Relaxed surfaces of MgCr3N4 (P21/m)

Miller indices refer to the conventional cell with roughly a = 8.3 Å, b = 2.9 Å, c = 6.0 Å, beta = 90.3°. A slab's termination, or an adsorbate's site, needn't be the most stable one. Unless it was free, the lattice is the bulk crystal's, which may come from another functional.

A (100) slab (24 Cr, 8 Mg and 32 N atoms), relaxed in r2SCAN:
64
Lattice="5.7785 0 0 -0.007 5.9672 0 0 0 28.9208" pbc="T T F"
Mg 0.674 0.678 7.085
Mg 3.564 0.678 7.085
N 2.166 2.292 7.172
N 5.055 2.292 7.172
N 2.073 5.032 7.152
N 4.962 5.032 7.152
Cr 0.707 3.673 7.39
Cr 3.597 3.673 7.39
Cr 2.14 2.186 9.214
Cr 5.029 2.186 9.214
N 0.65 3.712 9.249
N 3.539 3.712 9.249
N 0.671 0.726 9.273
N 3.56 0.726 9.273
Cr 2.119 5.229 9.273
Cr 5.009 5.229 9.273
N 2.001 2.223 11.322
N 4.89 2.223 11.322
N 1.999 5.196 11.281
N 4.889 5.196 11.281
Cr 0.556 0.729 11.35
Cr 3.445 0.729 11.35
Cr 0.579 3.71 11.392
Cr 3.468 3.71 11.392
N 0.51 0.803 13.351
N 3.399 0.803 13.351
Cr 1.97 2.201 13.438
Cr 4.859 2.201 13.438
N 0.511 3.625 13.408
N 3.4 3.625 13.408
Mg 1.957 5.212 13.437
Mg 4.846 5.212 13.437
Mg 0.496 0.69 15.484
Mg 3.385 0.69 15.484
N 1.942 2.277 15.512
N 4.831 2.277 15.512
Cr 0.483 3.7 15.483
Cr 3.372 3.7 15.483
N 1.943 5.098 15.57
N 4.832 5.098 15.57
Cr 1.874 2.191 17.529
Cr 4.763 2.191 17.529
N 0.453 0.705 17.64
N 3.343 0.705 17.64
N 0.452 3.679 17.599
N 3.341 3.679 17.599
Cr 1.897 5.172 17.571
Cr 4.786 5.172 17.571
Cr 0.333 0.672 19.648
Cr 3.223 0.672 19.648
N 1.782 5.176 19.648
N 4.671 5.176 19.648
N 1.803 2.19 19.672
N 4.692 2.19 19.672
Cr 0.313 3.715 19.707
Cr 3.202 3.715 19.707
Cr 1.745 2.228 21.531
Cr 4.635 2.228 21.531
N 0.287 3.609 21.749
N 3.176 3.609 21.749
N 0.38 0.869 21.769
N 3.269 0.869 21.769
Mg 1.778 5.223 21.836
Mg 4.668 5.223 21.836

A (012) slab (36 Cr, 12 Mg and 48 N atoms), relaxed in r2SCAN:
96
Lattice="8.3114 0 0 0.1259 8.3293 0 0 0 24.8289" pbc="T T F"
N 2.11 1.087 7.035
Mg 4.358 0.93 7.087
N 4.59 7.08 7.119
N 0.173 7.203 7.108
Mg 2.356 7.168 7.067
N 6.549 0.915 7.202
N 2.367 4.966 7.204
N 0.211 3.022 7.307
Cr 6.435 3.024 7.337
N 4.368 3.064 7.261
Cr 0.237 5.118 7.301
Cr 4.442 5.086 7.346
N 6.511 5.076 7.277
Cr 0.173 0.981 7.403
Cr 2.225 3.006 7.422
Cr 6.557 7.185 7.372
N 0.188 0.948 9.235
N 6.531 7.13 9.216
Mg 2.336 0.849 9.281
N 4.446 0.882 9.302
N 2.358 3.003 9.288
Cr 4.399 2.961 9.302
N 6.503 2.966 9.289
N 0.341 5.015 9.268
N 4.5 5.041 9.261
Cr 2.394 5.094 9.302
Cr 6.56 5.071 9.329
Mg 0.383 7.15 9.298
N 2.5 7.075 9.265
Cr 4.46 7.179 9.297
Cr 6.41 0.914 9.353
Cr 0.231 2.999 9.377
N 6.489 0.898 11.311
N 4.531 7.084 11.272
Mg 0.299 0.827 11.39
N 2.428 0.843 11.433
Cr 4.448 0.833 11.393
Cr 2.402 2.902 11.41
N 4.48 2.93 11.395
Cr 6.554 2.921 11.425
N 0.335 2.968 11.425
Cr 0.393 5.024 11.38
N 2.479 5.001 11.365
Cr 4.553 5.038 11.377
N 6.629 4.972 11.373
N 0.481 7.033 11.413
Cr 2.482 7.11 11.365
Mg 6.668 7.111 11.39
Mg 6.594 0.777 13.437
N 4.469 0.855 13.414
Cr 0.397 2.85 13.45
Cr 4.557 2.864 13.448
N 4.615 4.921 13.402
N 0.47 4.959 13.432
Cr 2.548 4.986 13.417
Cr 6.707 4.967 13.402
N 2.522 7.045 13.394
Cr 0.502 7.056 13.434
Mg 4.651 7.062 13.437
Cr 2.468 0.779 13.462
N 2.471 2.887 13.462
N 6.632 2.917 13.454
N 6.773 6.99 13.516
N 0.419 0.804 13.555
Cr 0.49 0.709 15.53
Mg 4.567 0.739 15.528
Cr 2.557 2.795 15.525
Cr 6.702 2.817 15.499
Cr 0.552 4.927 15.525
N 2.593 4.886 15.539
Cr 4.719 4.889 15.45
N 6.759 4.922 15.538
N 0.504 7.006 15.525
Mg 2.614 7.039 15.546
Cr 6.852 6.974 15.475
N 2.451 0.813 15.562
N 6.73 0.758 15.611
N 0.45 2.847 15.566
N 4.61 2.873 15.559
N 4.762 6.941 15.592
Cr 2.725 4.883 17.405
Cr 4.777 6.908 17.423
Cr 6.704 0.703 17.455
Cr 0.507 2.803 17.482
Cr 4.713 2.771 17.526
N 6.75 2.812 17.55
N 4.739 4.866 17.52
Cr 6.827 4.865 17.49
N 2.583 2.923 17.623
N 0.581 4.824 17.566
N 6.713 6.973 17.625
N 4.777 0.685 17.719
N 0.36 0.808 17.708
Mg 0.592 6.958 17.74
Mg 2.594 0.72 17.76
N 2.84 6.802 17.791

A (011) slab (48 Cr, 16 Mg and 64 N atoms), relaxed in r2SCAN:
128
Lattice="8.3302 0 0 -0.1023 13.2654 0 0 0 24.1026" pbc="T T F"
Mg 6.933 4.303 7.05
N 1.2 4.4 6.983
Mg 6.882 10.936 7.05
N 1.149 11.033 6.983
N 4.733 4.279 7.106
N 4.682 10.911 7.106
Cr 2.91 4.462 7.474
Cr 2.859 11.095 7.474
N 7.085 6.23 7.733
N 7.034 12.862 7.733
N 2.928 6.206 7.937
Cr 5.001 6.152 7.93
N 2.877 12.838 7.937
Cr 4.95 12.785 7.93
Cr 0.849 6.107 7.982
Cr 0.798 12.74 7.982
N 0.817 1.318 8.453
N 4.989 1.411 8.522
N 0.766 7.951 8.453
N 4.938 8.044 8.522
Cr 7.096 1.304 8.615
Cr 2.928 1.441 8.635
Cr 7.045 7.937 8.615
Cr 2.877 8.074 8.635
N 6.99 3.266 8.879
N 6.939 9.899 8.879
Mg 0.764 3.35 8.968
Cr 4.959 3.355 8.996
Mg 0.713 9.983 8.968
Cr 4.908 9.988 8.996
N 2.907 3.431 9.054
N 2.856 10.064 9.054
Mg 7.034 5.309 9.749
N 0.823 5.441 9.715
N 4.902 5.389 9.739
Mg 6.983 11.942 9.749
N 4.85 12.021 9.739
N 0.772 12.074 9.715
Cr 2.876 5.418 9.88
Cr 2.824 12.051 9.88
N 2.855 0.749 10.448
Cr 4.971 0.733 10.439
N 7.022 0.784 10.364
N 2.803 7.381 10.448
Cr 4.92 7.366 10.439
N 6.971 7.416 10.364
Cr 0.802 0.754 10.499
Cr 0.751 7.386 10.499
N 0.758 2.659 11.115
N 4.916 2.705 11.061
Cr 7.017 2.728 11.068
Cr 2.812 2.76 11.134
N 0.707 9.292 11.115
N 4.864 9.338 11.061
Cr 2.76 9.393 11.134
Cr 6.966 9.36 11.068
N 6.918 4.618 11.713
Mg 0.701 4.705 11.708
N 2.84 4.693 11.741
Cr 4.902 4.669 11.658
Mg 0.65 11.337 11.708
N 2.789 11.326 11.741
Cr 4.851 11.302 11.658
N 6.867 11.251 11.713
Cr 2.809 0.047 12.445
N 4.871 0.024 12.362
Mg 7.009 0.012 12.395
N 0.793 0.098 12.39
Mg 6.958 6.645 12.395
N 0.742 6.731 12.39
Cr 2.758 6.68 12.445
N 4.82 6.656 12.362
Cr 0.694 1.989 13.035
N 2.795 2.011 13.042
Cr 4.899 1.957 12.969
N 6.953 2.057 12.988
Cr 0.643 8.622 13.035
N 2.744 8.644 13.042
Cr 4.848 8.589 12.969
N 6.901 8.69 12.988
Cr 6.909 3.963 13.603
Cr 6.858 10.596 13.603
N 0.689 3.933 13.738
Cr 2.74 3.983 13.664
N 4.856 3.968 13.654
N 0.638 10.566 13.738
Cr 2.689 10.616 13.664
N 4.805 10.601 13.654
Cr 4.784 5.931 14.223
Cr 4.733 12.564 14.223
N 6.837 5.908 14.388
Mg 0.626 6.04 14.353
N 2.758 5.961 14.364
N 6.786 12.541 14.388
N 2.707 12.594 14.364
Mg 0.575 12.673 14.353
N 4.804 1.285 15.049
N 4.753 7.918 15.049
Cr 2.752 1.361 15.107
Mg 6.946 1.367 15.135
Cr 2.701 7.994 15.107
Mg 6.895 7.999 15.135
N 0.721 1.451 15.223
N 0.67 8.083 15.223
Cr 4.783 3.276 15.468
Cr 0.615 3.413 15.488
Cr 4.732 9.909 15.468
Cr 0.564 10.045 15.488
N 2.722 3.305 15.58
N 6.894 3.399 15.649
N 2.671 9.938 15.58
N 6.843 10.032 15.649
Cr 6.81 5.242 16.121
Cr 6.759 11.875 16.121
N 4.732 5.144 16.165
Cr 2.659 5.197 16.173
Cr 2.608 11.83 16.173
N 4.681 11.777 16.165
N 0.575 5.12 16.37
N 0.523 11.752 16.37
Cr 4.801 0.254 16.629
Cr 4.75 6.887 16.629
N 2.978 0.438 16.996
N 2.927 7.071 16.996
N 6.511 0.316 17.12
Mg 0.778 0.414 17.053
N 6.46 6.949 17.12
Mg 0.727 7.047 17.053
